Relaxed crystal structures

PtSe4 (P21/c), relaxed in r2SCAN+rVV10:
{"group": "P2_1/c", "cell": {"a": 6.646, "b": 4.98, "c": 6.895, "beta": 91.86}, "sites": [["Pt", "2a", 0, 0, 0], ["Se", "4e", 0.2004, 0.1942, 0.2817], ["Se", "4e", 0.2864, 0.6761, 0.9821]]}

V6PtGa (Pm-3), relaxed in r2SCAN+rVV10:
{"group": "Pm-3", "cell": {"a": 4.766}, "sites": [["V", "6f", 0.2483, 0, 0.5], ["Pt", "1a", 0, 0, 0], ["Ga", "1b", 0.5, 0.5, 0.5]]}

Pt5Au4 (I4/mmm), relaxed in r2SCAN+rVV10:
{"group": "I4/mmm", "cell": {"a": 8.517, "c": 3.976}, "sites": [["Pt", "2a", 0, 0, 0], ["Pt", "8h", 0.3349, 0.3349, 0], ["Au", "8i", 0.3306, 0, 0]]}

Pt5Au4 (P-3m1), relaxed in r2SCAN+rVV10:
{"group": "P-3m1", "cell": {"a": 2.822, "c": 20.964}, "sites": [["Pt", "1a", 0, 0, 0], ["Pt", "2d", "1/3", "2/3", 0.106], ["Pt", "2d", "1/3", "2/3", 0.7869], ["Au", "2c", 0, 0, 0.325], ["Au", "2d", "1/3", "2/3", 0.4414]]}

Ba2Pt2In (C2/c), relaxed in r2SCAN+rVV10:
{"group": "C2/c", "cell": {"a": 10.532, "b": 6.272, "c": 8.432, "beta": 102.97}, "sites": [["Ba", "8f", 0.1458, 0.1419, 0.1439], ["Pt", "8f", 0.1381, 0.3631, 0.5008], ["In", "4e", 0, 0.6257, 0.25]]}

YPt2Si2 (P4/nmm), relaxed in r2SCAN+rVV10:
{"group": "P4/nmm", "origin": 2, "cell": {"a": 4.158, "c": 9.845}, "sites": [["Y", "2c", 0.25, 0.25, 0.2529], ["Pt", "2a", 0.75, 0.25, 0], ["Pt", "2c", 0.25, 0.25, 0.6243], ["Si", "2b", 0.75, 0.25, 0.5], ["Si", "2c", 0.25, 0.25, 0.8656]]}

KBa2Pt (P-3m1), relaxed in r2SCAN+rVV10:
{"group": "P-3m1", "cell": {"a": 4.577, "c": 11.35}, "sites": [["K", "1a", 0, 0, 0], ["Ba", "2d", "1/3", "2/3", 0.3542], ["Pt", "1b", 0, 0, 0.5]]}

K2Ba2Pt (P-3m1), relaxed in r2SCAN+rVV10:
{"group": "P-3m1", "cell": {"a": 4.581, "c": 15.332}, "sites": [["K", "2d", "1/3", "2/3", 0.8717], ["Ba", "2d", "1/3", "2/3", 0.392], ["Pt", "1b", 0, 0, 0.5]]}

Ca2Pt2In (C2/c), relaxed in r2SCAN+rVV10:
{"group": "C2/c", "cell": {"a": 10.066, "b": 5.647, "c": 8.113, "beta": 104.74}, "sites": [["Ca", "8f", 0.1488, 0.1489, 0.1491], ["Pt", "8f", 0.1361, 0.3608, 0.503], ["In", "4e", 0, 0.6541, 0.25]]}
